Relaxed surfaces of Sr6Bi3O (Cmc21)

Miller indices refer to the conventional cell with roughly a = 12.9 Å, b = 16.1 Å, c = 7.8 Å. A slab's termination, or an adsorbate's site, needn't be the most stable one. Unless it was free, the lattice is the bulk crystal's, which may come from another functional.

A (221) slab (12 Bi, 4 O and 24 Sr atoms), relaxed in RPBE with the first 15 atoms held:
40
Lattice="10.4687 0 0 2.2414 18.7535 0 0 0 23.0138" pbc="T T F"
Sr 12.01 15.166 9.682
Sr 5.269 10.831 10.116
Bi 9.891 18.1 10.061
Sr 8.222 15.005 10.3
Bi 10.37 3.834 10.369
O 10.245 13.644 10.386
Sr 4.488 0.821 10.483
Sr 0.7 0.321 10.881
Sr 7.441 5.549 11.028
Sr 2.747 5.041 11.986
Sr 2.103 9.026 12.284
Sr 4.808 13.923 12.57
Sr 10.607 13.389 12.785
Sr 7.903 9.046 12.859
Bi 2.341 16.122 13.101
Sr 4.825 17.299 7.814
Sr 2.135 2.518 8.02
Sr 4.891 7.164 8.135
Sr 7.972 2.238 8.521
Sr 10.57 6.827 8.595
Bi 2.39 9.219 8.917
Bi 5.023 14.187 9.149
O 2.498 0.444 9.175
Bi 5.018 4.006 9.203
Bi 7.797 8.621 9.36
Sr 10.125 11.335 9.529
Bi 2.773 1.851 13.453
O 2.455 6.95 13.516
Sr 9.954 17.955 13.507
Bi 4.976 10.601 13.598
Sr 9.632 2.821 13.822
Bi 7.705 15.236 13.889
O 7.791 1.472 14.169
Bi 7.609 5.795 14.42
Sr 5.096 17.433 14.405
Sr 5.932 2.754 14.495
Bi 10.397 10.448 14.471
Sr 4.47 7.354 14.778
Sr 10.957 6.97 14.951
Sr 7.515 12.164 15.247

A (221) slab (12 Bi, 4 O and 24 Sr atoms), relaxed in RPBE with the first 20 atoms held:
40
Lattice="10.4687 0 0 2.2414 18.7535 0 0 0 23.0138" pbc="T T F"
Sr 4.825 17.299 6.564
Sr 2.135 2.518 6.77
Sr 4.891 7.164 6.885
Sr 7.972 2.238 7.271
Sr 10.57 6.827 7.345
Bi 2.39 9.219 7.667
O 2.498 0.444 7.925
Bi 5.023 14.187 7.899
Bi 5.018 4.006 7.953
Bi 7.797 8.621 8.11
Sr 10.125 11.335 8.279
Sr 12.01 15.166 8.432
Bi 9.891 18.1 8.811
Sr 5.269 10.831 8.866
Bi 10.37 3.834 9.119
O 10.245 13.644 9.136
Sr 8.222 15.005 9.05
Sr 4.488 0.821 9.233
Sr 0.7 0.321 9.631
Sr 7.441 5.549 9.778
Sr 2.757 5.031 10.725
Sr 2.267 9.171 11.082
Sr 4.772 13.994 11.3
Sr 7.881 8.958 11.55
Sr 10.648 13.642 11.641
Bi 2.39 16.266 11.786
Bi 2.808 1.882 12.214
O 2.511 7.009 12.235
Sr 9.95 18.032 12.247
Bi 5.048 10.648 12.36
Sr 9.668 2.864 12.585
Bi 7.689 15.314 12.641
O 7.814 1.531 12.924
Bi 10.38 10.545 13.028
Bi 7.652 5.819 13.174
Sr 5.118 17.498 13.209
Sr 5.955 2.805 13.271
Sr 4.501 7.344 13.538
Sr 11.006 7.052 13.638
Sr 7.566 12.199 13.929

A (221) slab (12 Bi, 4 O and 24 Sr atoms), relaxed in RPBE with the first 20 atoms held:
40
Lattice="10.4687 0 0 2.2414 18.7535 0 0 0 23.0138" pbc="T T F"
Sr 7.515 12.164 6.517
Sr 10.957 6.97 6.813
Sr 4.47 7.354 6.985
Sr 5.932 2.754 7.269
Bi 7.609 5.795 7.344
Bi 10.397 10.448 7.293
Sr 5.096 17.433 7.359
O 7.791 1.472 7.594
Sr 9.632 2.821 7.942
Bi 7.705 15.236 7.875
O 2.455 6.95 8.248
Bi 4.976 10.601 8.165
Bi 2.773 1.851 8.311
Sr 9.954 17.955 8.256
Bi 2.341 16.122 8.663
Sr 7.903 9.046 8.904
Sr 10.607 13.389 8.978
Sr 4.808 13.923 9.194
Sr 2.103 9.026 9.48
Sr 2.747 5.041 9.778
Sr 7.475 5.462 10.705
Sr 0.704 0.213 10.877
Sr 4.582 0.818 11.112
O 10.239 13.51 11.388
Sr 8.188 14.978 11.432
Bi 10.355 3.798 11.508
Sr 5.155 10.885 11.865
Bi 9.869 17.941 11.88
Sr 12.075 15.097 11.964
Sr 10.107 11.268 12.247
Bi 7.735 8.6 12.393
O 2.599 0.401 12.466
Bi 5.069 3.945 12.519
Bi 5.011 14.201 12.612
Bi 2.353 9.142 12.874
Sr 10.496 6.813 13.203
Sr 7.975 2.145 13.284
Sr 4.885 7.09 13.589
Sr 2.217 2.444 13.666
Sr 5.003 17.315 13.883

A (221) slab with H added as an adsorbate (12 Bi, 1 H, 4 O and 24 Sr atoms), relaxed in RPBE with the first 20 atoms held:
41
Lattice="10.4687 0 0 2.2414 18.7535 0 0 0 23.0138" pbc="T T F"
Sr 4.825 17.299 6.564
Sr 2.135 2.518 6.77
Sr 4.891 7.164 6.885
Sr 7.972 2.238 7.271
Sr 10.57 6.827 7.345
Bi 2.39 9.219 7.667
O 2.498 0.444 7.925
Bi 5.023 14.187 7.899
Bi 5.018 4.006 7.953
Bi 7.797 8.621 8.11
Sr 10.125 11.335 8.279
Sr 12.01 15.166 8.432
Bi 9.891 18.1 8.811
Sr 5.269 10.831 8.866
Bi 10.37 3.834 9.119
O 10.245 13.644 9.136
Sr 8.222 15.005 9.05
Sr 4.488 0.821 9.233
Sr 0.7 0.321 9.631
Sr 7.441 5.549 9.778
Sr 2.758 5.066 10.668
Sr 2.274 9.148 11.055
Sr 4.771 13.981 11.303
Sr 7.854 8.914 11.591
Sr 10.655 13.641 11.636
Bi 2.408 16.271 11.78
Bi 2.775 1.932 12.229
O 2.507 6.993 12.165
Sr 9.956 17.997 12.242
Bi 5.037 10.647 12.36
Sr 9.635 2.847 12.536
Bi 7.687 15.307 12.64
O 7.809 1.493 12.908
Bi 10.37 10.552 12.983
Bi 7.633 5.788 13.197
Sr 5.133 17.519 13.196
Sr 5.96 2.768 13.25
Sr 4.374 7.368 13.677
Sr 11.13 7.142 13.761
Sr 7.565 12.182 13.92
H 2.555 7.071 15.166

A (221) slab with H added as an adsorbate (12 Bi, 1 H, 4 O and 24 Sr atoms), relaxed in RPBE with the first 20 atoms held:
41
Lattice="10.4687 0 0 2.2414 18.7535 0 0 0 23.0138" pbc="T T F"
Sr 7.515 12.164 6.517
Sr 10.957 6.97 6.813
Sr 4.47 7.354 6.985
Sr 5.932 2.754 7.269
Bi 7.609 5.795 7.344
Bi 10.397 10.448 7.293
Sr 5.096 17.433 7.359
O 7.791 1.472 7.594
Sr 9.632 2.821 7.942
Bi 7.705 15.236 7.875
O 2.455 6.95 8.248
Bi 4.976 10.601 8.165
Bi 2.773 1.851 8.311
Sr 9.954 17.955 8.256
Bi 2.341 16.122 8.663
Sr 7.903 9.046 8.904
Sr 10.607 13.389 8.978
Sr 4.808 13.923 9.194
Sr 2.103 9.026 9.48
Sr 2.747 5.041 9.778
Sr 7.577 5.441 10.71
Sr 0.888 0.177 10.873
Sr 4.683 0.906 10.946
O 10.27 13.476 11.379
Sr 8.166 14.851 11.401
Bi 10.419 3.683 11.672
Sr 5.184 10.934 11.896
Sr 12.054 15.078 11.98
Bi 9.672 17.818 12.131
Sr 10.153 11.235 12.247
O 2.797 0.353 12.323
Bi 7.783 8.6 12.388
Bi 5.091 3.981 12.469
Bi 4.984 14.273 12.638
Bi 2.4 9.161 12.879
Sr 10.565 6.804 13.207
Sr 7.883 2.153 13.252
Sr 4.931 7.11 13.567
Sr 2.452 2.234 13.782
Sr 5.786 17.427 13.809
H 2.917 0.43 15.304

A (221) slab with H added as an adsorbate (12 Bi, 1 H, 4 O and 24 Sr atoms), relaxed in RPBE with the first 20 atoms held:
41
Lattice="10.4687 0 0 2.2414 18.7535 0 0 0 23.0138" pbc="T T F"
Sr 7.515 12.164 6.517
Sr 10.957 6.97 6.813
Sr 4.47 7.354 6.985
Sr 5.932 2.754 7.269
Bi 7.609 5.795 7.344
Bi 10.397 10.448 7.293
Sr 5.096 17.433 7.359
O 7.791 1.472 7.594
Sr 9.632 2.821 7.942
Bi 7.705 15.236 7.875
O 2.455 6.95 8.248
Bi 4.976 10.601 8.165
Bi 2.773 1.851 8.311
Sr 9.954 17.955 8.256
Bi 2.341 16.122 8.663
Sr 7.903 9.046 8.904
Sr 10.607 13.389 8.978
Sr 4.808 13.923 9.194
Sr 2.103 9.026 9.48
Sr 2.747 5.041 9.778
H 1.617 11.621 10.317
Sr 7.508 5.464 10.695
Sr 0.732 0.183 10.869
Sr 4.614 0.818 11.085
O 10.164 13.618 11.418
Bi 10.38 3.768 11.528
Sr 8.161 14.961 11.45
Sr 5.036 10.854 11.821
Sr 12.038 15.094 11.923
Bi 9.851 17.942 11.909
Sr 10.468 11.275 12.002
Bi 7.801 8.662 12.349
O 2.637 0.365 12.443
Bi 5.105 3.921 12.516
Bi 4.961 14.194 12.637
Bi 2.474 8.877 12.933
Sr 10.465 6.819 13.179
Sr 7.977 2.138 13.294
Sr 2.262 2.4 13.645
Sr 5.087 7.06 13.627
Sr 5.139 17.28 13.856

A (221) slab with OH added as an adsorbate (12 Bi, 1 H, 5 O and 24 Sr atoms), relaxed in RPBE with the first 20 atoms held:
42
Lattice="10.4687 0 0 2.2414 18.7535 0 0 0 23.0138" pbc="T T F"
Sr 4.825 17.299 6.564
Sr 2.135 2.518 6.77
Sr 4.891 7.164 6.885
Sr 7.972 2.238 7.271
Sr 10.57 6.827 7.345
Bi 2.39 9.219 7.667
O 2.498 0.444 7.925
Bi 5.023 14.187 7.899
Bi 5.018 4.006 7.953
Bi 7.797 8.621 8.11
Sr 10.125 11.335 8.279
Sr 12.01 15.166 8.432
Bi 9.891 18.1 8.811
Sr 5.269 10.831 8.866
Bi 10.37 3.834 9.119
O 10.245 13.644 9.136
Sr 8.222 15.005 9.05
Sr 4.488 0.821 9.233
Sr 0.7 0.321 9.631
Sr 7.441 5.549 9.778
Sr 2.759 5.065 10.661
Sr 2.272 9.143 11.06
Sr 4.77 13.985 11.303
Sr 7.848 8.915 11.596
Sr 10.656 13.637 11.636
Bi 2.407 16.271 11.786
O 2.504 6.986 12.143
Bi 2.775 1.933 12.234
Sr 9.958 17.995 12.242
Bi 5.03 10.65 12.361
Sr 9.637 2.847 12.538
Bi 7.689 15.31 12.642
O 7.814 1.492 12.906
Bi 10.365 10.556 12.983
Sr 5.963 2.768 13.245
Bi 7.632 5.786 13.201
Sr 5.133 17.52 13.194
Sr 4.364 7.349 13.685
Sr 11.135 7.13 13.762
Sr 7.561 12.184 13.911
O 2.549 7.066 15.236
H 2.562 7.144 16.201

A (221) slab with N added as an adsorbate (12 Bi, 1 N, 4 O and 24 Sr atoms), relaxed in RPBE with the first 20 atoms held:
41
Lattice="10.4687 0 0 2.2414 18.7535 0 0 0 23.0138" pbc="T T F"
Sr 7.515 12.164 6.517
Sr 10.957 6.97 6.813
Sr 4.47 7.354 6.985
Sr 5.932 2.754 7.269
Bi 7.609 5.795 7.344
Bi 10.397 10.448 7.293
Sr 5.096 17.433 7.359
O 7.791 1.472 7.594
Sr 9.632 2.821 7.942
Bi 7.705 15.236 7.875
O 2.455 6.95 8.248
Bi 4.976 10.601 8.165
Bi 2.773 1.851 8.311
Sr 9.954 17.955 8.256
Bi 2.341 16.122 8.663
Sr 7.903 9.046 8.904
Sr 10.607 13.389 8.978
Sr 4.808 13.923 9.194
Sr 2.103 9.026 9.48
Sr 2.747 5.041 9.778
Sr 7.415 5.398 10.808
Sr 0.926 0.192 11.048
Sr 4.949 1.105 11.102
Bi 10.312 3.885 11.415
O 10.19 13.499 11.365
Sr 8.1 14.973 11.419
Bi 9.789 17.794 11.725
Sr 5.131 10.998 11.885
Sr 11.985 15.178 11.928
O 3.134 0.417 12.23
Sr 10.096 11.306 12.289
Bi 7.75 8.721 12.372
Bi 4.859 4.247 12.546
Bi 4.887 14.262 12.634
Bi 2.324 9.301 12.883
Sr 10.528 6.881 13.017
Sr 2.151 2.304 13.44
N 0.632 0.393 13.637
Sr 4.889 7.294 13.557
Sr 8.954 1.215 13.705
Sr 4.711 17.589 13.814

A (221) slab with N added as an adsorbate (12 Bi, 1 N, 4 O and 24 Sr atoms), relaxed in RPBE with the first 20 atoms held:
41
Lattice="10.4687 0 0 2.2414 18.7535 0 0 0 23.0138" pbc="T T F"
Sr 7.515 12.164 6.517
Sr 10.957 6.97 6.813
Sr 4.47 7.354 6.985
Sr 5.932 2.754 7.269
Bi 7.609 5.795 7.344
Bi 10.397 10.448 7.293
Sr 5.096 17.433 7.359
O 7.791 1.472 7.594
Sr 9.632 2.821 7.942
Bi 7.705 15.236 7.875
O 2.455 6.95 8.248
Bi 4.976 10.601 8.165
Bi 2.773 1.851 8.311
Sr 9.954 17.955 8.256
Bi 2.341 16.122 8.663
Sr 7.903 9.046 8.904
Sr 10.607 13.389 8.978
Sr 4.808 13.923 9.194
Sr 2.103 9.026 9.48
Sr 2.747 5.041 9.778
Sr 7.699 5.637 10.791
Sr 0.915 0.188 11.003
Sr 4.599 0.916 11.024
O 10.248 13.485 11.342
Sr 8.184 14.823 11.343
Bi 10.386 3.623 11.36
Sr 5.275 10.832 11.896
Sr 12.068 14.989 11.991
Bi 5.235 3.98 12.132
O 2.85 -0.001 12.273
Sr 10.031 11.211 12.253
Bi 9.612 17.744 12.254
Bi 7.8 8.63 12.363
Bi 5.034 14.182 12.632
Bi 2.358 9.63 12.774
Sr 7.887 2.197 13.003
Sr 10.866 6.934 13.509
Sr 5.979 17.199 13.614
Sr 2.344 3.57 13.829
Sr 4.242 6.929 13.764
N 2.287 5.783 14.161

A (221) slab with N added as an adsorbate (12 Bi, 1 N, 4 O and 24 Sr atoms), relaxed in RPBE with the first 20 atoms held:
41
Lattice="10.4687 0 0 2.2414 18.7535 0 0 0 23.0138" pbc="T T F"
Sr 7.515 12.164 6.517
Sr 10.957 6.97 6.813
Sr 4.47 7.354 6.985
Sr 5.932 2.754 7.269
Bi 7.609 5.795 7.344
Bi 10.397 10.448 7.293
Sr 5.096 17.433 7.359
O 7.791 1.472 7.594
Sr 9.632 2.821 7.942
Bi 7.705 15.236 7.875
O 2.455 6.95 8.248
Bi 4.976 10.601 8.165
Bi 2.773 1.851 8.311
Sr 9.954 17.955 8.256
Bi 2.341 16.122 8.663
Sr 7.903 9.046 8.904
Sr 10.607 13.389 8.978
Sr 4.808 13.923 9.194
Sr 2.103 9.026 9.48
Sr 2.747 5.041 9.778
Sr 1.097 0.093 10.95
Sr 7.524 5.345 10.858
Sr 4.828 1.133 11.138
Bi 10.17 3.318 11.251
O 10.187 13.462 11.323
Sr 8.15 14.827 11.313
Sr 5.239 10.958 11.921
Sr 12.028 14.928 12.03
N 2.459 5.812 12.102
Sr 9.892 11.23 12.243
O 3.025 0.161 12.259
Bi 7.684 8.526 12.257
Bi 9.617 17.628 12.308
Sr 10.913 6.972 12.619
Bi 5.029 14.309 12.63
Bi 2.279 9.854 12.875
Sr 4.319 7.026 12.971
Sr 2.385 3.716 13.168
Bi 5.639 3.792 13.157
Sr 8.199 1.856 13.44
Sr 6.158 17.332 13.592

A (221) slab (12 Bi, 4 O and 24 Sr atoms), relaxed in RPBE with the first 20 atoms held:
40
Lattice="10.4687 0 0 2.2414 18.7535 0 0 0 23.0138" pbc="T T F"
Sr 7.515 12.164 6.517
Sr 10.957 6.97 6.813
Sr 4.47 7.354 6.985
Sr 5.932 2.754 7.269
Bi 7.609 5.795 7.344
Bi 10.397 10.448 7.293
Sr 5.096 17.433 7.359
O 7.791 1.472 7.594
Sr 9.632 2.821 7.942
Bi 7.705 15.236 7.875
O 2.455 6.95 8.248
Bi 4.976 10.601 8.165
Bi 2.773 1.851 8.311
Sr 9.954 17.955 8.256
Bi 2.341 16.122 8.663
Sr 7.903 9.046 8.904
Sr 10.607 13.389 8.978
Sr 4.808 13.923 9.194
Sr 2.103 9.026 9.48
Sr 2.747 5.041 9.778
Sr 7.47 5.459 10.704
Sr 0.719 0.217 10.88
Sr 4.59 0.838 11.109
O 10.244 13.52 11.387
Sr 8.188 14.984 11.424
Bi 10.357 3.797 11.523
Sr 5.152 10.892 11.861
Bi 9.863 17.945 11.891
Sr 12.075 15.108 11.96
Sr 10.11 11.272 12.236
Bi 7.735 8.611 12.389
O 2.613 0.404 12.465
Bi 5.069 3.952 12.543
Bi 5.01 14.207 12.612
Bi 2.355 9.15 12.877
Sr 10.493 6.826 13.187
Sr 7.969 2.151 13.297
Sr 4.891 7.103 13.586
Sr 2.223 2.437 13.677
Sr 5.05 17.316 13.878
